Relaxed structures from a DFT study of an adlayer of OH on Al-terminated θ-CuAl2(001)

They can include metastable forms and reference structures, such as a clean host or a free molecule. Learned potentials proposed many of the starting structures, and made any amorphous part.

A slab (Al64Cu24H20O20), relaxed in rev-vdW-DF2 with the first 48 atoms held:
128
Lattice="12.0884 0 0 0 12.0884 0 0 0 25" pbc="T T F"
Al 3.979 0.957 6
Al 10.023 0.957 6
Al 0.957 2.065 6
Al 7.001 2.065 6
Al 5.088 3.979 6
Al 11.132 3.979 6
Al 2.065 5.088 6
Al 8.11 5.088 6
Al 3.979 7.001 6
Al 10.023 7.001 6
Al 0.957 8.11 6
Al 7.001 8.11 6
Al 5.088 10.023 6
Al 11.132 10.023 6
Al 2.065 11.132 6
Al 8.11 11.132 6
Cu 0 0 7.218
Cu 6.044 0 7.218
Cu 3.022 3.022 7.218
Cu 9.066 3.022 7.218
Cu 0 6.044 7.218
Cu 6.044 6.044 7.218
Cu 3.022 9.066 7.218
Cu 9.066 9.066 7.218
Al 2.065 0.957 8.435
Al 8.11 0.957 8.435
Al 5.088 2.065 8.435
Al 11.132 2.065 8.435
Al 0.957 3.979 8.435
Al 7.001 3.979 8.435
Al 3.979 5.088 8.435
Al 10.023 5.088 8.435
Al 2.065 7.001 8.435
Al 8.11 7.001 8.435
Al 5.088 8.11 8.435
Al 11.132 8.11 8.435
Al 0.957 10.023 8.435
Al 7.001 10.023 8.435
Al 3.979 11.132 8.435
Al 10.023 11.132 8.435
Cu 0 0 9.653
Cu 6.044 0 9.653
Cu 3.022 3.022 9.653
Cu 9.066 3.022 9.653
Cu 0 6.044 9.653
Cu 6.044 6.044 9.653
Cu 3.022 9.066 9.653
Cu 9.066 9.066 9.653
Al 9.898 6.906 10.649
Al 9.912 0.835 10.736
Al 3.832 0.872 10.716
Al 7.019 2.084 10.742
Al 0.882 2.088 10.78
Al 5.107 3.912 10.765
Al 11.102 3.957 10.834
Al 3.938 6.953 10.772
Al 2.041 5.082 10.858
Al 6.952 8.094 10.864
Al 5.073 10.074 10.869
Al 8.018 5.002 11.01
Al 0.98 8.073 10.994
Al 11.108 9.964 11.035
Al 1.927 10.961 11.007
Al 7.958 11.024 11.046
Cu 11.978 0.013 12.03
Cu 5.924 0.185 12.024
Cu 11.948 6.024 12.037
Cu 9.08 2.964 12.09
Cu 6.006 6.031 12.104
Cu 8.966 9.034 12.058
Cu 2.909 2.916 12.188
Cu 3.1 9.003 12.168
Al 1.856 0.88 13.142
Al 0.867 3.988 13.147
Al 4.088 4.768 13.106
Al 10.788 1.763 13.238
Al 9.924 5.035 13.199
Al 10.542 7.636 13.22
Al 7.631 1.433 13.309
Al 4.562 1.562 13.422
Al 4.644 7.547 13.403
Al 7.894 7.114 13.518
Al 4.518 10.526 13.545
Al 1.427 6.65 13.674
Al 6.788 4.501 13.875
O 3.48 -0.001 13.99
Al 7.962 10.222 14.05
Al 11.085 11.06 13.984
O 3.23 6.23 14.054
O 11.908 2.865 14.191
Al 1.919 9.485 14.223
O 8.056 0.058 14.478
O 7.198 2.807 14.536
O 6.08 10.569 14.576
H 0.442 2.252 14.72
O 5.072 4.482 14.688
O 1.072 5.112 14.718
O 7.61 8.511 14.742
O 10.602 0.64 14.819
O 7.594 5.751 14.932
O 9.71 10.237 14.899
O 0.57 10.584 14.914
H 6.187 11.485 14.902
H 3.242 11.978 14.936
H 8.894 0.26 14.965
O 1.436 1.101 15.03
O 10.182 4.967 15.044
H 3.306 6.068 15.019
O 1.294 7.949 14.961
H 6.451 2.489 15.117
H 0.16 5.112 15.097
O 10.842 7.849 15.054
O 4.79 1.967 15.239
H 4.833 3.664 15.199
O 5.063 7.805 15.169
H 0.3 7.983 15.227
H 6.705 8.425 15.15
H 9.974 9.312 15.178
O 3.406 9.974 15.202
H 8.478 5.476 15.302
H 0.937 11.447 15.252
H 10.312 4.069 15.398
H 2.131 1.588 15.514
H 10.545 7.033 15.508
H 11.061 0.915 15.634
H 5.369 6.991 15.613
H 3.884 9.213 15.616
H 4.736 1.292 15.934

A slab (Al64Cu24H20O20), relaxed in rev-vdW-DF2 with the first 48 atoms held:
128
Lattice="12.0884 0 0 0 12.0884 0 0 0 25" pbc="T T F"
Al 3.979 0.957 6
Al 10.023 0.957 6
Al 0.957 2.065 6
Al 7.001 2.065 6
Al 5.088 3.979 6
Al 11.132 3.979 6
Al 2.065 5.088 6
Al 8.11 5.088 6
Al 3.979 7.001 6
Al 10.023 7.001 6
Al 0.957 8.11 6
Al 7.001 8.11 6
Al 5.088 10.023 6
Al 11.132 10.023 6
Al 2.065 11.132 6
Al 8.11 11.132 6
Cu 0 0 7.218
Cu 6.044 0 7.218
Cu 3.022 3.022 7.218
Cu 9.066 3.022 7.218
Cu 0 6.044 7.218
Cu 6.044 6.044 7.218
Cu 3.022 9.066 7.218
Cu 9.066 9.066 7.218
Al 2.065 0.957 8.435
Al 8.11 0.957 8.435
Al 5.088 2.065 8.435
Al 11.132 2.065 8.435
Al 0.957 3.979 8.435
Al 7.001 3.979 8.435
Al 3.979 5.088 8.435
Al 10.023 5.088 8.435
Al 2.065 7.001 8.435
Al 8.11 7.001 8.435
Al 5.088 8.11 8.435
Al 11.132 8.11 8.435
Al 0.957 10.023 8.435
Al 7.001 10.023 8.435
Al 3.979 11.132 8.435
Al 10.023 11.132 8.435
Cu 0 0 9.653
Cu 6.044 0 9.653
Cu 3.022 3.022 9.653
Cu 9.066 3.022 9.653
Cu 0 6.044 9.653
Cu 6.044 6.044 9.653
Cu 3.022 9.066 9.653
Cu 9.066 9.066 9.653
Al 3.892 0.922 10.729
Al 9.963 6.921 10.691
Al 11.205 9.96 10.698
Al 9.894 0.881 10.751
Al 0.909 2.037 10.834
Al 5.115 3.925 10.765
Al 11.107 3.936 10.839
Al 3.921 6.861 10.801
Al 5.109 10.009 10.806
Al 7.013 2.039 10.909
Al 8.045 5.024 10.911
Al 7.054 8.087 10.901
Al 1.918 4.924 11.019
Al 1.043 7.996 11.004
Al 1.985 10.987 10.964
Al 7.994 10.973 11.054
Cu 11.92 12.083 11.996
Cu 5.969 0.098 12.068
Cu 8.998 2.995 12.105
Cu 11.969 6.001 12.074
Cu 6.074 6.065 12.075
Cu 3.132 8.907 12.056
Cu 9.215 9.005 12.09
Cu 2.821 2.831 12.314
Al 4.167 4.742 13.11
Al 1.893 0.533 13.194
Al 10.001 4.893 13.22
Al 10.841 1.693 13.26
Al 5.126 7.996 13.269
Al 10.546 7.439 13.4
Al 11.004 10.34 13.388
Al 4.115 10.743 13.377
Al 4.423 1.272 13.465
Al 7.87 1.105 13.579
Al 7.958 6.873 13.559
Al 7.041 4.102 13.744
Al 1.432 6.204 13.831
Al 8.148 9.984 14.021
O 3.185 5.876 14.115
Al 1.93 9.156 14.097
O 5.567 9.689 14.119
O 11.848 2.667 14.433
Al 1.499 3.226 14.394
O 5.314 4.189 14.425
O 9.585 1.083 14.536
O 0.386 10.058 14.466
H 6.464 11.552 14.525
O 7.439 11.597 14.638
O 7.296 2.477 14.703
H 3.767 6.524 14.66
H 11.246 3.402 14.842
O 9.78 10.52 14.78
H 5.024 3.339 14.89
O 7.637 5.48 14.875
O 7.826 8.347 14.864
H 0.636 10.972 14.852
O 1.455 0.2 14.967
O 10.212 4.531 15.035
O 4.996 7.366 15.025
O 1.41 7.65 14.963
H 5.336 9.469 15.049
O 3.124 10.222 15.002
O 1.013 4.896 15.106
H 9.742 11.453 15.107
O 4.777 1.765 15.181
H 6.502 2.21 15.241
H 5.527 6.568 15.215
O 10.962 7.58 15.176
H 9.451 1.719 15.269
H 8.482 5.219 15.325
H 0.427 7.748 15.256
H 2.652 11.036 15.333
H 10.721 5.248 15.466
H 7.136 8.217 15.546
H 1.622 0.94 15.596
H 3.95 1.922 15.701
H 10.472 8.267 15.66
O 2.273 2.593 15.907
H 1.569 5.1 15.882
H 1.916 2.876 16.763

A slab (Al64Cu24H20O20), relaxed in rev-vdW-DF2 with the first 48 atoms held:
128
Lattice="12.0884 0 0 0 12.0884 0 0 0 25" pbc="T T F"
Al 3.979 0.957 6
Al 10.023 0.957 6
Al 0.957 2.065 6
Al 7.001 2.065 6
Al 5.088 3.979 6
Al 11.132 3.979 6
Al 2.065 5.088 6
Al 8.11 5.088 6
Al 3.979 7.001 6
Al 10.023 7.001 6
Al 0.957 8.11 6
Al 7.001 8.11 6
Al 5.088 10.023 6
Al 11.132 10.023 6
Al 2.065 11.132 6
Al 8.11 11.132 6
Cu 0 0 7.218
Cu 6.044 0 7.218
Cu 3.022 3.022 7.218
Cu 9.066 3.022 7.218
Cu 0 6.044 7.218
Cu 6.044 6.044 7.218
Cu 3.022 9.066 7.218
Cu 9.066 9.066 7.218
Al 2.065 0.957 8.435
Al 8.11 0.957 8.435
Al 5.088 2.065 8.435
Al 11.132 2.065 8.435
Al 0.957 3.979 8.435
Al 7.001 3.979 8.435
Al 3.979 5.088 8.435
Al 10.023 5.088 8.435
Al 2.065 7.001 8.435
Al 8.11 7.001 8.435
Al 5.088 8.11 8.435
Al 11.132 8.11 8.435
Al 0.957 10.023 8.435
Al 7.001 10.023 8.435
Al 3.979 11.132 8.435
Al 10.023 11.132 8.435
Cu 0 0 9.653
Cu 6.044 0 9.653
Cu 3.022 3.022 9.653
Cu 9.066 3.022 9.653
Cu 0 6.044 9.653
Cu 6.044 6.044 9.653
Cu 3.022 9.066 9.653
Cu 9.066 9.066 9.653
Al 3.894 0.912 10.729
Al 9.892 0.866 10.749
Al 9.947 6.912 10.682
Al 11.194 9.963 10.713
Al 5.116 3.912 10.79
Al 11.124 3.929 10.837
Al 3.91 6.87 10.801
Al 5.102 10.021 10.814
Al 0.924 2.024 10.854
Al 7.03 2.027 10.929
Al 8.028 5.015 10.937
Al 7.04 8.094 10.873
Al 1.971 10.994 10.923
Al 1.916 4.934 11.008
Al 1.037 8.011 11.025
Al 7.982 10.974 11.062
Cu 11.901 0.003 12.003
Cu 5.962 0.092 12.076
Cu 9.035 3.017 12.081
Cu 11.945 6.001 12.056
Cu 6.07 6.081 12.096
Cu 3.127 8.956 12.059
Cu 9.163 9.007 12.087
Cu 2.872 2.846 12.286
Al 4.129 4.806 13.12
Al 1.935 0.461 13.166
Al 10.86 1.803 13.239
Al 5.129 8.041 13.191
Al 10.021 4.883 13.269
Al 10.545 7.476 13.37
Al 10.928 10.359 13.401
Al 4.153 10.734 13.432
Al 4.421 1.271 13.481
Al 7.901 1.234 13.598
Al 7.938 6.968 13.601
Al 6.973 4.244 13.779
Al 1.353 6.228 13.839
Al 7.916 10.103 13.984
O 3.111 5.925 14.106
Al 1.855 9.181 14.065
O 5.872 9.707 14.072
Al 1.606 3.265 14.374
O 9.608 1.218 14.541
O 12.058 2.408 14.534
O 5.252 4.285 14.474
O 0.324 10.069 14.473
H 3.68 6.607 14.629
O 7.27 2.61 14.666
O 9.634 10.618 14.674
O 7.403 11.798 14.677
H 6.425 11.857 14.712
H 0.623 10.994 14.819
O 1.281 0.269 14.944
H 0.308 1.532 14.936
H 4.984 3.438 14.931
O 7.643 5.572 14.9
O 7.91 8.448 14.929
O 4.75 7.604 14.994
O 1.321 7.679 14.965
H 5.783 9.336 14.982
O 10.122 4.68 15.073
O 0.929 4.882 15.068
O 3.198 10.021 15.064
H 9.635 11.528 15.054
O 4.836 1.754 15.179
H 9.51 1.891 15.246
H 6.469 2.314 15.186
O 10.8 7.575 15.186
H 0.352 7.788 15.271
H 10.982 4.365 15.406
H 8.473 5.293 15.371
H 5.412 7.024 15.417
H 8.763 8.351 15.416
H 10.633 6.666 15.523
H 3.683 9.313 15.547
H 1.99 0.277 15.613
H 4.014 1.988 15.691
O 2.49 2.789 15.865
H 1.441 5.054 15.883
H 2.014 2.77 16.71

A slab (Al64Cu24H20O20), relaxed in rev-vdW-DF2 with the first 48 atoms held:
128
Lattice="12.0884 0 0 0 12.0884 0 0 0 25" pbc="T T F"
Al 3.979 0.957 6
Al 10.023 0.957 6
Al 0.957 2.065 6
Al 7.001 2.065 6
Al 5.088 3.979 6
Al 11.132 3.979 6
Al 2.065 5.088 6
Al 8.11 5.088 6
Al 3.979 7.001 6
Al 10.023 7.001 6
Al 0.957 8.11 6
Al 7.001 8.11 6
Al 5.088 10.023 6
Al 11.132 10.023 6
Al 2.065 11.132 6
Al 8.11 11.132 6
Cu 0 0 7.218
Cu 6.044 0 7.218
Cu 3.022 3.022 7.218
Cu 9.066 3.022 7.218
Cu 0 6.044 7.218
Cu 6.044 6.044 7.218
Cu 3.022 9.066 7.218
Cu 9.066 9.066 7.218
Al 2.065 0.957 8.435
Al 8.11 0.957 8.435
Al 5.088 2.065 8.435
Al 11.132 2.065 8.435
Al 0.957 3.979 8.435
Al 7.001 3.979 8.435
Al 3.979 5.088 8.435
Al 10.023 5.088 8.435
Al 2.065 7.001 8.435
Al 8.11 7.001 8.435
Al 5.088 8.11 8.435
Al 11.132 8.11 8.435
Al 0.957 10.023 8.435
Al 7.001 10.023 8.435
Al 3.979 11.132 8.435
Al 10.023 11.132 8.435
Cu 0 0 9.653
Cu 6.044 0 9.653
Cu 3.022 3.022 9.653
Cu 9.066 3.022 9.653
Cu 0 6.044 9.653
Cu 6.044 6.044 9.653
Cu 3.022 9.066 9.653
Cu 9.066 9.066 9.653
Al 3.9 0.92 10.727
Al 9.896 0.886 10.748
Al 9.964 6.93 10.693
Al 11.191 9.953 10.707
Al 0.903 2.038 10.836
Al 5.11 3.924 10.77
Al 11.106 3.944 10.847
Al 3.913 6.853 10.793
Al 5.118 10.004 10.789
Al 7.018 2.043 10.916
Al 8.049 5.026 10.909
Al 7.05 8.08 10.89
Al 1.908 4.921 11.022
Al 1.044 8.007 11.011
Al 1.985 10.986 10.957
Al 8.001 10.981 11.065
Cu 3.145 8.922 12.049
Cu 11.917 12.069 11.997
Cu 5.998 0.091 12.077
Cu 9.005 3.007 12.11
Cu 6.076 6.049 12.081
Cu 11.965 6.018 12.079
Cu 9.157 9.003 12.094
Cu 2.828 2.824 12.307
Al 4.169 4.731 13.126
Al 1.908 0.527 13.171
Al 10.01 4.911 13.235
Al 5.118 7.992 13.207
Al 10.849 1.685 13.254
Al 10.526 7.463 13.403
Al 10.937 10.352 13.387
Al 4.194 10.721 13.37
Al 4.437 1.264 13.454
Al 7.875 1.101 13.601
Al 7.934 6.864 13.588
Al 7.046 4.094 13.755
Al 1.446 6.203 13.822
Al 7.909 9.987 14.014
O 3.187 5.859 14.119
Al 1.917 9.178 14.073
O 5.801 9.668 14.073
O 11.861 2.654 14.427
Al 1.508 3.229 14.383
O 5.318 4.158 14.424
O 9.599 1.073 14.523
O 0.352 10.073 14.467
H 3.796 6.545 14.645
O 7.317 2.481 14.72
O 9.665 10.456 14.749
O 7.421 11.666 14.739
H 11.253 3.381 14.839
H 0.624 10.991 14.831
H 6.445 11.721 14.802
O 1.495 0.186 14.947
H 5.033 3.313 14.892
O 7.657 5.452 14.889
O 1.4 7.663 14.942
O 7.803 8.324 14.936
O 10.225 4.517 15.047
O 4.815 7.48 14.976
H 5.605 9.331 14.983
O 3.174 10.211 14.955
O 1.012 4.898 15.105
H 9.645 11.358 15.145
O 4.795 1.718 15.182
H 0.425 7.749 15.235
O 10.891 7.703 15.193
H 9.473 1.693 15.269
H 6.528 2.217 15.263
H 8.507 5.18 15.323
H 2.728 11.035 15.298
H 5.521 6.932 15.368
H 10.77 5.192 15.498
H 10.722 8.607 15.52
H 1.647 0.934 15.571
H 8.518 8.172 15.584
H 3.968 1.882 15.699
O 2.288 2.59 15.89
H 1.59 5.098 15.866
H 1.931 2.868 16.748

A slab (Al64Cu24H22O22), relaxed in rev-vdW-DF2 with the first 48 atoms held:
132
Lattice="12.0884 0 0 0 12.0884 0 0 0 25" pbc="T T F"
Al 3.979 0.957 6
Al 10.023 0.957 6
Al 0.957 2.065 6
Al 7.001 2.065 6
Al 5.088 3.979 6
Al 11.132 3.979 6
Al 2.065 5.088 6
Al 8.11 5.088 6
Al 3.979 7.001 6
Al 10.023 7.001 6
Al 0.957 8.11 6
Al 7.001 8.11 6
Al 5.088 10.023 6
Al 11.132 10.023 6
Al 2.065 11.132 6
Al 8.11 11.132 6
Cu 0 0 7.218
Cu 6.044 0 7.218
Cu 3.022 3.022 7.218
Cu 9.066 3.022 7.218
Cu 0 6.044 7.218
Cu 6.044 6.044 7.218
Cu 3.022 9.066 7.218
Cu 9.066 9.066 7.218
Al 2.065 0.957 8.435
Al 8.11 0.957 8.435
Al 5.088 2.065 8.435
Al 11.132 2.065 8.435
Al 0.957 3.979 8.435
Al 7.001 3.979 8.435
Al 3.979 5.088 8.435
Al 10.023 5.088 8.435
Al 2.065 7.001 8.435
Al 8.11 7.001 8.435
Al 5.088 8.11 8.435
Al 11.132 8.11 8.435
Al 0.957 10.023 8.435
Al 7.001 10.023 8.435
Al 3.979 11.132 8.435
Al 10.023 11.132 8.435
Cu 0 0 9.653
Cu 6.044 0 9.653
Cu 3.022 3.022 9.653
Cu 9.066 3.022 9.653
Cu 0 6.044 9.653
Cu 6.044 6.044 9.653
Cu 3.022 9.066 9.653
Cu 9.066 9.066 9.653
Al 9.868 6.902 10.643
Al 3.849 0.907 10.729
Al 7.042 2.086 10.737
Al 3.839 6.872 10.738
Al 9.985 0.888 10.835
Al 0.906 2.059 10.83
Al 5.082 3.886 10.813
Al 11.15 3.965 10.829
Al 6.918 8.115 10.807
Al 0.956 8.132 10.943
Al 5.064 10.098 10.89
Al 1.957 11.007 10.946
Al 8.022 4.941 11.02
Al 1.887 4.967 11.015
Al 7.994 11.086 11.012
Al 11.049 10.008 11.063
Cu 5.951 0.176 12.009
Cu 6.011 5.989 12.032
Cu 11.928 6.153 11.999
Cu 8.888 9.067 12.045
Cu 12.007 12.084 12.023
Cu 3.066 9.04 12.113
Cu 9.228 2.924 12.165
Cu 2.862 2.938 12.294
Al 4.037 4.916 13.106
Al 9.983 5.111 13.101
Al 4.924 7.79 13.091
Al 1.844 0.785 13.194
Al 10.583 7.788 13.151
Al 7.605 1.444 13.292
Al 4.58 1.542 13.392
Al 7.857 7.187 13.433
Al 4.513 10.515 13.594
Al 6.8 4.524 13.812
Al 1.264 6.508 13.815
Al 7.899 10.285 14.047
Al 11.071 11.059 13.962
O 3.514 12.067 13.95
O 3 6.071 14.086
Al 10.381 2.259 14.189
Al 1.882 9.435 14.181
Al 1.564 3.634 14.325
O 8.022 0.088 14.475
O 0.013 2.699 14.533
O 7.097 2.831 14.483
O 5.123 4.645 14.627
H 3.523 6.634 14.728
O 7.567 8.54 14.717
O 6.048 10.595 14.653
O 7.628 5.814 14.819
H 8.875 0.238 14.944
O 10.657 0.53 14.899
H 0.385 1.815 14.896
O 10.238 5.157 14.942
O 4.886 7.646 14.947
O 9.649 10.246 14.855
O 0.511 10.473 14.872
H 3.296 12.05 14.91
H 6.261 2.508 14.998
O 0.788 5.166 14.959
O 1.264 7.927 14.963
O 10.78 7.896 14.988
O 1.462 0.756 15.095
H 11.872 5.09 15.053
H 9.901 9.318 15.136
O 3.384 9.921 15.148
H 6.072 11.456 15.12
O 4.902 1.841 15.165
H 8.527 5.622 15.199
H 6.736 8.461 15.232
H 0.9 11.333 15.239
H 4.787 4.005 15.284
H 5.383 6.872 15.286
H 0.295 8.031 15.252
H 10.013 4.303 15.447
H 10.519 7.026 15.368
H 4.124 2.247 15.623
H 3.828 9.146 15.563
H 1.975 1.38 15.664
H 8.651 2.815 15.706
O 9.625 2.781 15.747
O 2.578 3.162 15.766
H 10.655 0.556 15.876
H 2.318 3.627 16.58

A slab (Al64Cu24H22O22), relaxed in rev-vdW-DF2 with the first 48 atoms held:
132
Lattice="12.0884 0 0 0 12.0884 0 0 0 25" pbc="T T F"
Al 3.979 0.957 6
Al 10.023 0.957 6
Al 0.957 2.065 6
Al 7.001 2.065 6
Al 5.088 3.979 6
Al 11.132 3.979 6
Al 2.065 5.088 6
Al 8.11 5.088 6
Al 3.979 7.001 6
Al 10.023 7.001 6
Al 0.957 8.11 6
Al 7.001 8.11 6
Al 5.088 10.023 6
Al 11.132 10.023 6
Al 2.065 11.132 6
Al 8.11 11.132 6
Cu 0 0 7.218
Cu 6.044 0 7.218
Cu 3.022 3.022 7.218
Cu 9.066 3.022 7.218
Cu 0 6.044 7.218
Cu 6.044 6.044 7.218
Cu 3.022 9.066 7.218
Cu 9.066 9.066 7.218
Al 2.065 0.957 8.435
Al 8.11 0.957 8.435
Al 5.088 2.065 8.435
Al 11.132 2.065 8.435
Al 0.957 3.979 8.435
Al 7.001 3.979 8.435
Al 3.979 5.088 8.435
Al 10.023 5.088 8.435
Al 2.065 7.001 8.435
Al 8.11 7.001 8.435
Al 5.088 8.11 8.435
Al 11.132 8.11 8.435
Al 0.957 10.023 8.435
Al 7.001 10.023 8.435
Al 3.979 11.132 8.435
Al 10.023 11.132 8.435
Cu 0 0 9.653
Cu 6.044 0 9.653
Cu 3.022 3.022 9.653
Cu 9.066 3.022 9.653
Cu 0 6.044 9.653
Cu 6.044 6.044 9.653
Cu 3.022 9.066 9.653
Cu 9.066 9.066 9.653
Al 9.889 6.927 10.646
Al 3.861 0.882 10.734
Al 3.824 6.841 10.728
Al 9.952 0.861 10.781
Al 0.918 2.066 10.805
Al 5.141 3.82 10.817
Al 11.156 3.969 10.814
Al 6.969 8.088 10.848
Al 7.126 1.984 10.943
Al 5.09 10.057 10.886
Al 1.859 4.942 11.018
Al 8.015 4.948 10.97
Al 0.955 8.111 10.953
Al 11.105 10.028 10.958
Al 1.927 10.996 10.968
Al 7.985 11.042 11.017
Cu 11.948 0.066 12.032
Cu 9.238 2.922 12.046
Cu 11.877 6.136 12.005
Cu 5.984 0.089 12.056
Cu 5.998 5.94 12.053
Cu 3.063 9.016 12.087
Cu 9.022 9.102 12.089
Cu 2.856 2.895 12.303
Al 3.933 4.939 13.061
Al 9.907 5.039 13.091
Al 4.919 7.782 13.066
Al 1.847 0.73 13.19
Al 10.492 7.634 13.284
Al 4.606 1.501 13.38
Al 7.853 7.104 13.439
Al 4.473 10.491 13.586
Al 7.908 1.76 13.705
Al 10.747 1.793 13.666
Al 10.907 10.704 13.796
Al 1.114 6.415 13.876
O 3.485 12.035 13.942
Al 6.575 4.625 13.983
O 2.87 6.075 14.035
Al 7.758 10.306 14.026
Al 1.853 9.297 14.137
Al 1.556 3.534 14.343
O 8.005 0.085 14.501
O 0.025 2.56 14.6
O 6.876 2.964 14.579
O 7.389 8.529 14.571
O 10.765 0.223 14.736
O 4.899 4.73 14.713
H 3.388 6.637 14.674
O 0.419 10.291 14.7
O 5.964 10.619 14.721
O 9.367 2.324 14.928
O 10.116 4.893 14.93
O 7.549 5.832 14.927
O 4.796 7.642 14.922
O 9.47 10.145 14.922
H 3.276 11.979 14.901
H 8.868 0.065 14.97
H 0.443 1.7 14.999
H 6.017 2.527 15.029
O 0.696 5.034 14.983
O 1.218 7.832 15.019
O 1.417 0.602 15.128
H 11.787 4.89 15.066
O 10.697 7.761 15.122
H 6.581 8.414 15.118
O 3.303 9.879 15.127
H 0.75 11.161 15.081
H 5.973 11.503 15.143
O 4.857 1.756 15.184
H 9.868 3.963 15.169
H 8.44 5.522 15.245
H 9.653 9.219 15.23
H 5.227 6.848 15.297
H 0.277 7.982 15.35
H 4.447 4.156 15.365
H 10.444 6.913 15.541
H 3.77 9.116 15.542
H 4.087 2.208 15.615
H 10.892 0.214 15.705
H 1.99 1.104 15.746
H 9.352 1.987 15.846
O 2.608 3.155 15.783
H 2.308 3.592 16.599

A slab (Al64Cu24H22O22), relaxed in rev-vdW-DF2 with the first 48 atoms held:
132
Lattice="12.0884 0 0 0 12.0884 0 0 0 25" pbc="T T F"
Al 3.979 0.957 6
Al 10.023 0.957 6
Al 0.957 2.065 6
Al 7.001 2.065 6
Al 5.088 3.979 6
Al 11.132 3.979 6
Al 2.065 5.088 6
Al 8.11 5.088 6
Al 3.979 7.001 6
Al 10.023 7.001 6
Al 0.957 8.11 6
Al 7.001 8.11 6
Al 5.088 10.023 6
Al 11.132 10.023 6
Al 2.065 11.132 6
Al 8.11 11.132 6
Cu 0 0 7.218
Cu 6.044 0 7.218
Cu 3.022 3.022 7.218
Cu 9.066 3.022 7.218
Cu 0 6.044 7.218
Cu 6.044 6.044 7.218
Cu 3.022 9.066 7.218
Cu 9.066 9.066 7.218
Al 2.065 0.957 8.435
Al 8.11 0.957 8.435
Al 5.088 2.065 8.435
Al 11.132 2.065 8.435
Al 0.957 3.979 8.435
Al 7.001 3.979 8.435
Al 3.979 5.088 8.435
Al 10.023 5.088 8.435
Al 2.065 7.001 8.435
Al 8.11 7.001 8.435
Al 5.088 8.11 8.435
Al 11.132 8.11 8.435
Al 0.957 10.023 8.435
Al 7.001 10.023 8.435
Al 3.979 11.132 8.435
Al 10.023 11.132 8.435
Cu 0 0 9.653
Cu 6.044 0 9.653
Cu 3.022 3.022 9.653
Cu 9.066 3.022 9.653
Cu 0 6.044 9.653
Cu 6.044 6.044 9.653
Cu 3.022 9.066 9.653
Cu 9.066 9.066 9.653
Al 9.877 6.91 10.638
Al 3.859 0.866 10.728
Al 3.853 6.859 10.723
Al 9.95 0.878 10.785
Al 0.899 2.066 10.806
Al 5.182 3.821 10.769
Al 11.143 3.977 10.823
Al 6.946 8.076 10.842
Al 5.081 10.067 10.867
Al 7.138 1.978 10.96
Al 1.867 4.946 11.019
Al 7.996 4.961 10.988
Al 0.959 8.114 10.951
Al 11.072 10.013 11.041
Al 1.917 10.982 10.983
Al 7.996 11.036 11.005
Cu 11.928 0.053 12.035
Cu 9.216 2.949 12.046
Cu 11.88 6.118 12.005
Cu 8.958 9.041 12.044
Cu 6.002 0.08 12.052
Cu 5.969 5.996 12.084
Cu 3.103 9.013 12.094
Cu 2.867 2.838 12.273
Al 3.983 4.811 13.014
Al 9.885 5.082 13.119
Al 1.825 0.719 13.196
Al 10.502 7.653 13.248
Al 4.591 7.545 13.32
Al 4.62 1.472 13.379
Al 7.858 7.126 13.45
Al 10.783 1.729 13.625
Al 4.474 10.478 13.579
Al 7.969 1.767 13.745
Al 1.289 6.453 13.711
Al 11.036 10.883 13.93
O 3.486 12.036 13.943
Al 6.577 4.64 13.977
O 3.132 6.281 13.967
Al 7.82 10.295 13.987
Al 1.906 9.312 14.143
Al 1.628 3.451 14.281
O 11.989 2.89 14.369
O 8.052 0.077 14.521
O 6.916 2.983 14.593
H 11.405 3.67 14.631
O 7.481 8.549 14.6
O 6.001 10.612 14.64
O 4.873 4.641 14.732
O 9.564 10.2 14.841
O 0.51 10.304 14.778
O 10.953 0.354 14.932
O 9.409 2.305 14.92
O 10.277 4.831 14.948
H 3.312 6.192 14.929
O 1.263 7.814 14.933
H 3.231 12.012 14.896
H 6.079 2.542 15.043
O 1.083 5.112 14.981
O 7.472 5.862 14.985
H 6.593 8.437 15.037
O 1.399 0.628 15.072
O 4.989 7.764 15.102
O 10.763 7.818 15.081
O 3.349 9.879 15.144
H 6.013 11.497 15.061
H 8.794 0.033 15.161
H 11.901 0.551 15.23
O 4.886 1.754 15.177
H 9.787 4.02 15.242
H 0.302 7.935 15.238
H 9.777 9.287 15.174
H 0.894 11.127 15.205
H 4.565 3.895 15.285
H 0.145 5.104 15.286
H 8.299 5.602 15.439
H 5.353 6.968 15.534
H 10.479 6.985 15.508
H 4.078 2.076 15.649
H 3.838 9.137 15.578
H 1.767 1.335 15.655
H 9.557 1.837 15.765
O 2.522 2.955 15.8
H 2.268 3.459 16.591
